Relaxed structures: Fm-3m PbSe(100) on P-43m Cu3TaTe4(100)

4 cells of PbSe(100) on 2 of Cu3TaTe4(100), with [001] along [001]; the film is strained by −3.9% and −3.9% in the plane and +1.0% along its normal. The learned potential PET-MAD placed the film on the substrate, for up to three pairs of terminations. DFT then relaxed up to 6 Å on each side of the interface, with the rest of the substrate held and the rest of the film rigid, and the same atoms of each slab alone.

The interface (24 Cu, 32 Pb, 32 Se, 8 Ta and 32 Te atoms), relaxed in r2SCAN+rVV10:
128
Lattice="0 5.9073 0 -11.8146 0 0 0 0 60.48" pbc="T T F"
Cu -2.958 2.953 6.878
Te -10.353 1.448 7.9
Te -4.544 1.391 7.95
Te -7.371 4.463 7.906
Te -1.373 4.515 7.95
Ta -8.864 2.954 9.442
Cu -11.797 2.9 9.467
Cu -5.928 3.001 9.469
Ta -2.958 2.953 9.508
Cu -8.869 5.906 9.457
Cu -2.961 5.907 9.469
Te -7.33 1.423 10.996
Te -1.429 1.41 11.008
Te -10.402 4.48 10.999
Te -4.487 4.492 11.012
Cu -8.861 2.954 12.418
Cu -2.954 2.954 12.418
Te -10.391 1.424 13.842
Te -4.484 1.424 13.842
Te -7.331 4.484 13.842
Te -1.424 4.484 13.842
Cu -8.861 0 15.372
Cu -2.954 0 15.372
Ta -8.861 2.954 15.372
Cu -5.907 2.954 15.372
Ta -2.954 2.954 15.372
Cu 0 2.954 15.372
Te -7.331 1.424 16.901
Te -1.424 1.424 16.901
Te -10.391 4.484 16.901
Te -4.484 4.484 16.901
Cu -8.861 2.954 18.325
Cu -2.954 2.954 18.325
Te -10.391 1.424 19.749
Te -4.484 1.424 19.749
Te -7.331 4.484 19.749
Te -1.424 4.484 19.749
Cu -8.861 0 21.279
Cu -2.954 0 21.279
Ta -8.861 2.954 21.279
Cu -5.907 2.954 21.279
Ta -2.954 2.954 21.279
Cu 0 2.954 21.279
Te -7.331 1.424 22.809
Te -1.424 1.424 22.809
Te -10.391 4.484 22.809
Te -4.484 4.484 22.809
Cu -8.861 2.954 24.233
Cu -2.954 2.954 24.233
Te -10.384 1.423 25.649
Te -4.491 1.426 25.639
Te -7.338 4.484 25.65
Te -1.417 4.481 25.639
Cu -8.861 0.001 27.179
Cu -2.954 0 27.151
Cu -0.008 2.942 27.169
Ta -8.862 2.954 27.182
Cu -5.9 2.965 27.169
Ta -2.954 2.953 27.175
Te -7.31 1.412 28.692
Te -1.434 1.419 28.676
Te -10.413 4.496 28.691
Te -4.474 4.488 28.677
Cu -8.861 2.955 30.07
Se -10.277 1.647 31.779
Se -7.458 4.258 31.782
Pb -1.483 1.558 31.933
Pb -4.437 4.346 31.934
Se -4.405 1.414 31.975
Se -1.515 4.491 31.976
Pb -7.318 1.314 32.147
Pb -10.418 4.59 32.145
Pb -4.398 1.448 34.981
Pb -10.345 1.538 35.008
Se -1.459 1.497 35.035
Pb -7.393 4.364 35.011
Se -4.465 4.407 35.035
Pb -1.526 4.455 34.982
Se -7.382 1.426 35.116
Se -10.356 4.476 35.116
Se -10.345 1.474 38.153
Pb -7.391 1.474 38.153
Se -4.438 1.474 38.153
Pb -1.484 1.474 38.153
Pb -10.345 4.428 38.153
Se -7.391 4.428 38.153
Pb -4.438 4.428 38.153
Se -1.484 4.428 38.153
Pb -10.345 1.474 41.257
Se -7.391 1.474 41.257
Pb -4.438 1.474 41.257
Se -1.484 1.474 41.257
Se -10.345 4.428 41.257
Pb -7.391 4.428 41.257
Se -4.438 4.428 41.257
Pb -1.484 4.428 41.257
Se -10.345 1.474 44.361
Pb -7.391 1.474 44.361
Se -4.438 1.474 44.361
Pb -1.484 1.474 44.361
Pb -10.345 4.428 44.361
Se -7.391 4.428 44.361
Pb -4.438 4.428 44.361
Se -1.484 4.428 44.361
Pb -10.345 1.474 47.465
Se -7.391 1.474 47.465
Pb -4.438 1.474 47.465
Se -1.484 1.474 47.465
Se -10.345 4.428 47.465
Pb -7.391 4.428 47.465
Se -4.438 4.428 47.465
Pb -1.484 4.428 47.465
Se -10.336 1.467 50.677
Pb -7.384 1.469 50.669
Se -4.429 1.467 50.677
Pb -1.477 1.469 50.669
Pb -10.338 4.423 50.669
Se -7.382 4.421 50.677
Pb -4.431 4.423 50.669
Se -1.475 4.421 50.677
Pb -10.351 1.477 53.612
Se -7.391 1.477 53.6
Pb -4.443 1.477 53.612
Se -1.484 1.477 53.6
Se -10.345 4.431 53.6
Pb -7.397 4.431 53.612
Se -4.438 4.431 53.6
Pb -1.49 4.431 53.612

The strained slab of Fm-3m PbSe(100) alone (32 Pb and 32 Se atoms), relaxed in r2SCAN+rVV10:
64
Lattice="0 5.9073 0 -11.8146 0 0 0 0 35.84" pbc="T T F"
Se -10.347 1.473 7.129
Pb -7.399 1.472 7.116
Se -4.438 1.477 7.131
Pb -1.493 1.469 7.117
Pb -10.352 4.425 7.116
Se -7.393 4.429 7.128
Pb -4.446 4.426 7.118
Se -1.485 4.431 7.13
Pb -10.349 1.475 10.064
Se -7.394 1.474 10.056
Pb -4.441 1.474 10.065
Se -1.485 1.475 10.058
Se -10.347 4.427 10.055
Pb -7.394 4.429 10.064
Se -4.438 4.427 10.057
Pb -1.487 4.428 10.066
Se -10.352 1.477 13.265
Pb -7.399 1.477 13.265
Se -4.445 1.477 13.265
Pb -1.491 1.477 13.265
Pb -10.352 4.431 13.265
Se -7.399 4.431 13.265
Pb -4.445 4.431 13.265
Se -1.491 4.431 13.265
Pb -10.352 1.477 16.369
Se -7.399 1.477 16.369
Pb -4.445 1.477 16.369
Se -1.491 1.477 16.369
Se -10.352 4.431 16.369
Pb -7.399 4.431 16.369
Se -4.445 4.431 16.369
Pb -1.491 4.431 16.369
Se -10.352 1.477 19.473
Pb -7.399 1.477 19.473
Se -4.445 1.477 19.473
Pb -1.491 1.477 19.473
Pb -10.352 4.431 19.473
Se -7.399 4.431 19.473
Pb -4.445 4.431 19.473
Se -1.491 4.431 19.473
Pb -10.352 1.477 22.577
Se -7.399 1.477 22.577
Pb -4.445 1.477 22.577
Se -1.491 1.477 22.577
Se -10.352 4.431 22.577
Pb -7.399 4.431 22.577
Se -4.445 4.431 22.577
Pb -1.491 4.431 22.577
Se -10.343 1.47 25.79
Pb -7.392 1.472 25.781
Se -4.436 1.47 25.79
Pb -1.484 1.472 25.781
Pb -10.345 4.426 25.781
Se -7.389 4.424 25.79
Pb -4.438 4.426 25.781
Se -1.482 4.424 25.79
Pb -10.358 1.48 28.724
Se -7.399 1.48 28.712
Pb -4.45 1.48 28.724
Se -1.491 1.48 28.712
Se -10.352 4.434 28.712
Pb -7.404 4.434 28.724
Se -4.445 4.434 28.712
Pb -1.497 4.434 28.724
